Relaxed crystal structures

Ba3Sc2O5F2 (I4/mmm), relaxed in HSE06:
{"group": "I4/mmm", "cell": {"a": 4.15, "c": 22.174}, "sites": [["Ba", "2a", 0, 0, 0], ["Ba", "4e", 0, 0, 0.1748], ["Sc", "4e", 0, 0, 0.41], ["O", "2b", 0, 0, 0.5], ["F", "4e", 0, 0, 0.2993], ["O", "8g", 0, 0.5, 0.1012]]}

Sr3Sc2O5F2 (I4/mmm), relaxed in HSE06:
{"group": "I4/mmm", "cell": {"a": 4.084, "c": 21.032}, "sites": [["Sr", "2a", 0, 0, 0], ["Sr", "4e", 0, 0, 0.1747], ["Sc", "4e", 0, 0, 0.4056], ["O", "2b", 0, 0, 0.5], ["F", "4e", 0, 0, 0.292], ["O", "8g", 0, 0.5, 0.1058]]}

Sr3Al2O5F2 (I4/mmm), relaxed in HSE06:
{"group": "I4/mmm", "cell": {"a": 3.728, "c": 21.45}, "sites": [["Sr", "2a", 0, 0, 0], ["Sr", "4e", 0, 0, 0.1735], ["Al", "4e", 0, 0, 0.4162], ["O", "2b", 0, 0, 0.5], ["F", "4e", 0, 0, 0.2927], ["O", "8g", 0, 0.5, 0.0976]]}

Sr3Ga2O5Cl2 (I4/mmm), relaxed in HSE06:
{"group": "I4/mmm", "cell": {"a": 3.887, "c": 24.71}, "sites": [["Sr", "2a", 0, 0, 0], ["Sr", "4e", 0, 0, 0.1524], ["Ga", "4e", 0, 0, 0.4246], ["O", "2b", 0, 0, 0.5], ["Cl", "4e", 0, 0, 0.2992], ["O", "8g", 0, 0.5, 0.0874]]}

Ca3Al2O5F2 (I4/mmm), relaxed in HSEsol:
{"group": "I4/mmm", "cell": {"a": 3.644, "c": 19.832}, "sites": [["Ca", "2a", 0, 0, 0], ["Ca", "4e", 0, 0, 0.1743], ["Al", "4e", 0, 0, 0.4101], ["O", "2b", 0, 0, 0.5], ["F", "4e", 0, 0, 0.2903], ["O", "8g", 0, 0.5, 0.103]]}

Ba3Sc2O5Cl2 (I4/mmm), relaxed in HSE06:
{"group": "I4/mmm", "cell": {"a": 4.202, "c": 24.788}, "sites": [["Ba", "2a", 0, 0, 0], ["Ba", "4e", 0, 0, 0.1578], ["Sc", "4e", 0, 0, 0.4205], ["O", "2b", 0, 0, 0.5], ["Cl", "4e", 0, 0, 0.2979], ["O", "8g", 0, 0.5, 0.09]]}

Ba3Sc2O5F2 (I4/mmm), relaxed in HSE06:
{"group": "I4/mmm", "cell": {"a": 4.171, "c": 22.782}, "sites": [["Ba", "2a", 0, 0, 0], ["Ba", "4e", 0, 0, 0.1783], ["Sc", "4e", 0, 0, 0.4141], ["O", "2b", 0, 0, 0.5], ["F", "4d", 0, 0.5, 0.25], ["O", "8g", 0, 0.5, 0.0998]]}

Ba3Sc2O5F2 (I4mm), relaxed in HSE06:
{"group": "I4mm", "cell": {"a": 4.161, "c": 21.766}, "sites": [["Ba", "2a", 0, 0, 0.005], ["Ba", "2a", 0, 0, 0.1767], ["Ba", "2a", 0, 0, 0.8182], ["Sc", "2a", 0, 0, 0.6018], ["Sc", "2a", 0, 0, 0.4014], ["F", "2a", 0, 0, 0.4957], ["F", "2a", 0, 0, 0.3011], ["O", "2a", 0, 0, 0.6944], ["O", "4b", 0, 0.5, 0.59], ["O", "4b", 0, 0.5, 0.3969]]}
